Relaxed crystal structures

Ce2HfB6C3 (P6/mmm), relaxed in r2SCAN:
{"group": "P6/mmm", "cell": {"a": 6.563, "c": 3.523}, "sites": [["Ce", "2c", "1/3", "2/3", 0], ["Hf", "1a", 0, 0, 0], ["B", "6k", 0.2731, 0, 0.5], ["C", "3g", 0.5, 0, 0.5]]}

CeIr4B4 (P42/n), relaxed in r2SCAN:
{"group": "P4_2/n", "origin": 2, "cell": {"a": 7.689, "c": 3.942}, "sites": [["Ce", "2a", 0.25, 0.25, 0.25], ["Ir", "8g", 0.6417, 0.0884, 0.1409], ["B", "8g", 0.5288, 0.0918, 0.6422]]}

CeRu6B4 (P-6), relaxed in r2SCAN:
{"group": "P-6", "cell": {"a": 7.29, "c": 2.942}, "sites": [["Ce", "1a", 0, 0, 0], ["Ru", "3k", 0.4257, 0.1389, 0.5], ["Ru", "3k", 0.2821, 0.4287, 0.5], ["B", "3j", 0.4646, 0.3721, 0], ["B", "1c", "1/3", "2/3", 0]]}

CeRu6B5 (P-6), relaxed in r2SCAN:
{"group": "P-6", "cell": {"a": 7.394, "c": 2.976}, "sites": [["Ce", "1a", 0, 0, 0], ["Ru", "3k", 0.4255, 0.1395, 0.5], ["Ru", "3k", 0.2772, 0.4283, 0.5], ["B", "3j", 0.4443, 0.3754, 0], ["B", "1c", "1/3", "2/3", 0], ["B", "1e", "2/3", "1/3", 0]]}

CeMo3Ru3B5 (P-6), relaxed in r2SCAN:
{"group": "P-6", "cell": {"a": 7.47, "c": 3.04}, "sites": [["Ce", "1a", 0, 0, 0], ["Mo", "3k", 0.4298, 0.1252, 0.5], ["Ru", "3k", 0.2702, 0.4256, 0.5], ["B", "3j", 0.4337, 0.3532, 0], ["B", "1c", "1/3", "2/3", 0], ["B", "1e", "2/3", "1/3", 0]]}

CeIr6B5 (P-6), relaxed in r2SCAN:
{"group": "P-6", "cell": {"a": 7.699, "c": 2.846}, "sites": [["Ce", "1a", 0, 0, 0], ["Ir", "3k", 0.4177, 0.1242, 0.5], ["Ir", "3k", 0.2824, 0.4249, 0.5], ["B", "3j", 0.447, 0.364, 0], ["B", "1c", "1/3", "2/3", 0], ["B", "1e", "2/3", "1/3", 0]]}

CeIr2Pt2B4 (P-4), relaxed in r2SCAN:
{"group": "P-4", "cell": {"a": 7.876, "c": 3.891}, "sites": [["Ce", "1a", 0, 0, 0], ["Ce", "1d", 0.5, 0.5, 0.5], ["Pt", "4h", 0.4022, 0.824, 0.9042], ["Ir", "4h", 0.0989, 0.6673, 0.6099], ["B", "4h", 0.2679, 0.8474, 0.4105], ["B", "4h", 0.2097, 0.6684, 0.1088]]}

CeMgOs2B8 (Amm2), relaxed in r2SCAN:
{"group": "Amm2", "cell": {"a": 3.559, "b": 7.301, "c": 9.298}, "sites": [["Ce", "2a", 0, 0, 0.3], ["Mg", "2a", 0, 0, 0.6981], ["Os", "4d", 0, 0.1867, 1.0017], ["B", "4e", 0.5, 0.3743, 0.9981], ["B", "4e", 0.5, 0.2213, 0.1565], ["B", "4e", 0.5, 0.2204, 0.8401], ["B", "2b", 0.5, 0, 0.0866], ["B", "2b", 0.5, 0, 0.902]]}

CeMgW2B8 (Amm2), relaxed in r2SCAN:
{"group": "Amm2", "cell": {"a": 3.61, "b": 7.377, "c": 9.434}, "sites": [["Ce", "2a", 0, 0, 0.3], ["Mg", "2a", 0, 0, 0.6976], ["W", "4d", 0, 0.1698, -0.001], ["B", "4e", 0.5, 0.3759, 0.9998], ["B", "4e", 0.5, 0.2262, 0.1573], ["B", "4e", 0.5, 0.2256, 0.8427], ["B", "2b", 0.5, 0, 0.09], ["B", "2b", 0.5, 0, 0.9044]]}

CeMgRe2B8 (Amm2), relaxed in r2SCAN:
{"group": "Amm2", "cell": {"a": 3.598, "b": 7.302, "c": 9.336}, "sites": [["Ce", "2a", 0, 0, 0.3], ["Mg", "2a", 0, 0, 0.695], ["Re", "4d", 0, 0.1749, -0.0031], ["B", "4e", 0.5, 0.3729, 0.9956], ["B", "4e", 0.5, 0.2244, 0.1535], ["B", "4e", 0.5, 0.222, 0.8397], ["B", "2b", 0.5, 0, 0.0861], ["B", "2b", 0.5, 0, 0.9008]]}

CeMgRu2B8 (Amm2), relaxed in r2SCAN:
{"group": "Amm2", "cell": {"a": 3.544, "b": 7.289, "c": 9.285}, "sites": [["Ce", "2a", 0, 0, 0.3], ["Mg", "2a", 0, 0, 0.6978], ["Ru", "4d", 0, 0.1854, 0.0012], ["B", "4e", 0.5, 0.3743, 0.9987], ["B", "4e", 0.5, 0.2224, 0.1562], ["B", "4e", 0.5, 0.2209, 0.8404], ["B", "2b", 0.5, 0, 0.0864], ["B", "2b", 0.5, 0, 0.9023]]}

LiCeOs2B8 (Amm2), relaxed in r2SCAN:
{"group": "Amm2", "cell": {"a": 3.524, "b": 7.303, "c": 9.321}, "sites": [["Ce", "2a", 0, 0, 0.3], ["Li", "2a", 0, 0, 0.6979], ["Os", "4d", 0, 0.1831, -0.0006], ["B", "4e", 0.5, 0.3731, 0.9966], ["B", "4e", 0.5, 0.2237, 0.1541], ["B", "4e", 0.5, 0.2198, 0.8387], ["B", "2b", 0.5, 0, 0.085], ["B", "2b", 0.5, 0, 0.8988]]}
